Relaxed surfaces of La2Pd2Mg (P4/mbm)

Miller indices refer to the conventional cell with roughly a = 7.7 Å, c = 4.0 Å. A slab's termination, or an adsorbate's site, needn't be the most stable one. Unless it was free, the lattice is the bulk crystal's, which may come from another functional.

A (201) slab (16 La, 8 Mg and 16 Pd atoms), relaxed in r2SCAN:
40
Lattice="7.8805 0 0 0 11.2787 0 0 0 25.5715" pbc="T T F"
Pd 6.582 2.379 8.157
La 5.202 5.004 8.153
Pd 5.239 8.018 8.157
La 6.619 10.644 8.153
Mg 3.958 1.669 8.756
Mg 7.863 7.309 8.756
La 1.265 4 9.027
La 2.675 9.639 9.027
Pd 1.004 0.856 9.286
Pd 2.936 6.496 9.286
Pd 6.834 5.185 10.534
Pd 4.986 10.824 10.534
La 6.534 2.074 10.998
La 5.287 7.713 10.998
Mg 3.899 4.423 11.258
Mg 0.042 10.062 11.258
La 2.524 1.2 11.837
La 1.416 6.839 11.837
Pd 1.036 3.767 12.039
Pd 2.904 9.406 12.039
Pd 4.976 2.405 13.532
Pd 6.844 8.045 13.532
La 6.464 4.973 13.734
La 5.356 10.612 13.734
Mg 7.839 1.75 14.314
Mg 3.982 7.389 14.314
La 2.594 4.099 14.574
La 1.346 9.738 14.574
Pd 2.894 0.988 15.038
Pd 1.046 6.627 15.038
Pd 4.944 5.316 16.286
Pd 6.877 10.955 16.286
La 5.206 2.173 16.545
La 6.615 7.812 16.545
Mg 0.017 4.503 16.816
Mg 3.923 10.142 16.816
La 1.262 1.168 17.418
Pd 2.641 3.793 17.415
La 2.679 6.807 17.418
Pd 1.299 9.433 17.415

A (100) slab (16 La, 8 Mg and 16 Pd atoms), relaxed in r2SCAN:
40
Lattice="4.0345 0 0 0 15.761 0 0 0 31.401" pbc="T T F"
Mg 2.017 15.274 8.062
Pd 2.017 4.692 9.105
Pd 2.017 12.735 9.125
La 0 2.57 9.179
La 0 10.612 9.271
La 0 6.549 10.26
Pd 2.017 0.955 10.548
La 0 14.298 10.625
Pd 2.017 8.977 10.675
Mg 2.017 3.972 11.726
Mg 2.017 11.729 11.861
Pd 2.017 6.798 12.623
Pd 2.017 14.776 12.854
La 0 1.383 13.084
La 0 9.151 13.089
La 0 5.296 14.324
La 0 13.164 14.394
Pd 2.017 2.919 14.671
Pd 2.017 10.743 14.673
Mg 2.017 0.021 15.684
Mg 2.017 7.859 15.717
Pd 2.017 4.962 16.73
Pd 2.017 12.898 16.728
La 0 10.478 17.007
La 0 2.584 17.077
La 0 6.498 18.317
La 0 14.491 18.312
Pd 2.017 8.866 18.547
Pd 2.017 1.083 18.778
Mg 2.017 11.912 19.54
Mg 2.017 3.908 19.675
Pd 2.017 14.665 20.726
La 0 9.344 20.776
Pd 2.017 6.926 20.853
La 0 1.331 21.141
La 0 13.03 22.13
La 0 5.311 22.222
Pd 2.017 3.189 22.296
Pd 2.017 10.906 22.276
Mg 2.017 8.368 23.339

A (211) slab (32 La, 16 Mg and 32 Pd atoms), relaxed in r2SCAN:
80
Lattice="11.2787 0 0 -5.5061 16.739 0 0 0 26.2568" pbc="T T F"
Mg 1.318 0.478 8.149
La 1.309 7.859 8.809
La 3.952 16.128 8.86
Pd -1.757 7.994 9.016
Pd 0.953 16.383 9.022
La -1.68 14.905 9.126
La 2.031 3.763 9.218
Pd 5.078 3.944 9.156
Mg -1.228 5.239 9.243
La 6.714 6.633 9.16
La 4.895 12.096 9.207
Pd -3.378 12.281 9.177
Mg 1.604 13.523 9.297
Pd -0.519 2.199 9.358
Pd -4.839 14.757 9.445
Pd 2.219 10.745 9.524
La 7.617 2.551 9.577
La -0.807 10.874 9.634
Pd 3.547 6.288 9.67
Mg 4.348 1.403 10.287
Mg 7.305 9.845 10.516
Pd 7.97 4.909 11.237
Pd -0.462 13.235 11.335
La 1.049 0.298 11.399
La 3.985 8.713 11.373
Pd 9.212 0.779 11.462
Pd 0.821 9.122 11.495
Mg 4.464 14.413 11.728
Mg 1.619 6.095 11.769
La -1.661 7.52 11.796
La 1.219 15.883 11.793
La 4.855 4.646 11.895
La -3.58 13.083 11.895
Pd 2.248 3.127 12.038
Pd 6.536 7.346 12.002
Pd 5.157 11.5 12.022
Pd -1.852 15.723 11.987
La -0.802 3.527 12.217
La 2.075 11.879 12.292
Mg 7.264 2.37 13.136
Mg -1.225 10.747 13.121
La 3.964 1.238 13.965
La 6.841 9.589 14.04
Pd 0.882 1.616 14.235
Pd 3.791 9.99 14.219
Pd -0.496 5.771 14.255
Pd 2.385 14.133 14.269
La 9.62 0.033 14.361
La 1.184 8.471 14.362
La 7.7 5.596 14.46
Mg 4.42 7.022 14.488
La -0.686 13.972 14.464
Mg -3.931 15.442 14.529
Pd 5.218 3.995 14.761
Pd -3.173 12.338 14.795
La 2.054 4.404 14.884
La 4.99 12.819 14.858
Pd 0.995 16.621 14.922
Pd -1.931 8.208 15.02
Mg 10.013 3.272 15.741
Mg 1.691 11.714 15.97
La 6.846 2.242 16.623
Pd 2.492 6.828 16.587
Pd 3.82 2.372 16.733
La -1.578 10.566 16.679
Pd 5.372 15.098 16.812
Pd 6.558 10.918 16.899
La 1.144 1.021 17.049
Mg 7.267 7.878 17.013
La 4.008 9.354 17.039
Mg -1.071 16.332 16.959
Pd 9.418 0.836 17.08
La -0.675 6.483 17.097
Pd 0.962 9.173 17.1
La 2.214 14.95 17.131
Pd 7.796 5.123 17.241
Pd -0.42 13.473 17.235
La 4.73 5.257 17.448
La -3.419 13.727 17.396
Mg 4.721 12.639 18.108

A (310) slab (20 La, 10 Mg and 20 Pd atoms), relaxed in r2SCAN:
50
Lattice="4.0345 0 0 0 24.9203 0 0 0 26.7964" pbc="T T F"
La 0 14.238 8.066
Pd 2.017 22.603 8.052
La 0 10.149 8.294
Pd 2.017 2.295 8.519
Mg 2.017 5.153 8.52
Mg 2.017 17.335 8.515
La 0 24.737 8.548
La 0 20.515 8.713
Pd 2.017 8.015 8.8
Pd 2.017 12.196 9.068
Pd 2.017 14.947 10.064
La 0 2.986 10.546
Pd 2.017 19.334 10.486
La 0 7.153 10.733
Mg 2.017 22.585 10.732
Pd 2.017 0.598 10.804
Mg 2.017 9.95 11.125
La 0 16.93 11.245
La 0 12.779 11.468
Pd 2.017 4.963 11.551
La 0 20.398 12.737
La 0 24.566 12.792
Pd 2.017 7.531 13.022
Pd 2.017 18.019 13.25
Mg 2.017 2.492 13.398
Mg 2.017 14.952 13.398
Pd 2.017 11.885 13.547
Pd 2.017 22.374 13.774
La 0 5.339 14.004
La 0 9.507 14.059
Pd 2.017 0.021 15.246
La 0 17.126 15.328
La 0 12.974 15.551
Mg 2.017 19.955 15.671
Pd 2.017 4.386 15.992
Mg 2.017 7.319 16.065
La 0 22.751 16.063
La 0 1.998 16.25
Pd 2.017 10.571 16.31
Pd 2.017 14.958 16.733
Pd 2.017 17.708 17.729
Pd 2.017 21.889 17.996
La 0 9.389 18.083
La 0 5.167 18.248
Pd 2.017 2.689 18.277
Mg 2.017 12.569 18.281
Mg 2.017 24.752 18.277
La 0 19.755 18.502
Pd 2.017 7.301 18.744
La 0 15.667 18.73

A (301) slab (40 La, 20 Mg and 40 Pd atoms), relaxed in r2SCAN:
100
Lattice="14.4428 0 0 0 15.761 0 0 0 26.6467" pbc="T T F"
La 13.695 2.561 7.98
La 13.707 10.569 8.048
Mg 1.84 15.364 8.15
Pd 11.252 9.173 8.339
Pd 11.195 1.297 8.357
Pd 0.829 4.74 8.829
Pd 0.941 12.826 8.838
La 13.027 6.629 8.93
La 8.237 1.277 9.021
La 8.294 9.133 8.987
La 12.978 14.451 8.969
Mg 10.632 3.937 9.104
Mg 10.63 11.816 9.098
Pd 5.741 10.528 9.436
Pd 5.697 2.623 9.452
Pd 10.03 6.862 9.758
Pd 9.975 14.759 9.774
La 2.715 2.72 10.019
La 2.726 10.693 10.002
La 7.489 13.107 10.043
Pd 0.25 0.969 10.083
La 7.493 5.213 10.05
Mg 4.953 15.744 10.089
Mg 5.138 7.911 10.17
Pd 0.135 9.018 10.228
Pd 4.544 12.914 10.834
Pd 4.559 4.979 10.863
Mg 13.954 4.001 11.108
La 1.983 6.526 11.053
Mg 13.969 11.865 11.14
La 11.554 1.345 11.216
La 11.553 9.237 11.207
Pd 8.975 2.884 11.295
Pd 8.963 10.769 11.271
La 1.953 14.36 11.27
Pd 13.458 6.841 11.867
Pd 13.435 14.76 11.925
Mg 8.405 7.855 12.148
La 10.872 5.36 12.211
La 10.875 13.229 12.215
Mg 8.427 15.71 12.157
La 5.996 2.539 12.293
Pd 3.437 8.914 12.297
La 5.997 10.473 12.266
Pd 3.428 1.045 12.46
Pd 7.893 4.958 13.034
Pd 7.894 12.867 13.024
La 0.508 1.419 13.342
Mg 2.922 3.94 13.323
La 5.335 6.461 13.305
La 0.517 9.288 13.306
Mg 2.922 11.821 13.323
La 5.326 14.353 13.341
Pd 12.393 2.922 13.613
Pd 12.392 10.775 13.622
Pd 2.415 6.836 14.187
Pd 2.406 14.728 14.35
La 9.414 2.52 14.436
La 14.289 5.342 14.353
La 9.411 10.412 14.432
La 14.289 13.168 14.381
Mg 11.881 0.026 14.499
Mg 11.859 7.932 14.49
Pd 6.851 8.881 14.721
Pd 6.828 1.04 14.78
Pd 11.311 4.997 15.351
La 8.732 6.536 15.431
La 3.89 9.281 15.376
Pd 11.323 12.872 15.376
La 8.733 14.405 15.44
Mg 6.332 3.879 15.539
Mg 6.317 11.777 15.507
La 3.86 1.355 15.594
Pd 1.284 2.902 15.784
Pd 1.299 10.728 15.813
Pd 5.708 14.623 16.419
Mg 0.706 15.731 16.477
La 12.792 2.668 16.596
La 3.128 5.161 16.628
Pd 5.593 6.912 16.564
Mg 0.89 7.897 16.558
La 12.797 10.534 16.604
La 3.117 12.949 16.645
Pd 10.256 1.018 16.889
Pd 10.311 8.883 16.873
Pd 0.146 5.257 17.194
Pd 0.102 13.114 17.211
Mg 9.654 3.943 17.543
Mg 9.656 11.826 17.549
La 12.049 6.604 17.625
La 7.259 1.252 17.716
La 7.308 9.19 17.677
La 11.992 14.509 17.66
Pd 5.014 3.141 17.818
Pd 4.903 10.815 17.809
Pd 9.091 6.584 18.29
Pd 9.033 14.469 18.307
Mg 4.003 8.278 18.497
La 6.579 13.072 18.598
La 6.591 5.32 18.666
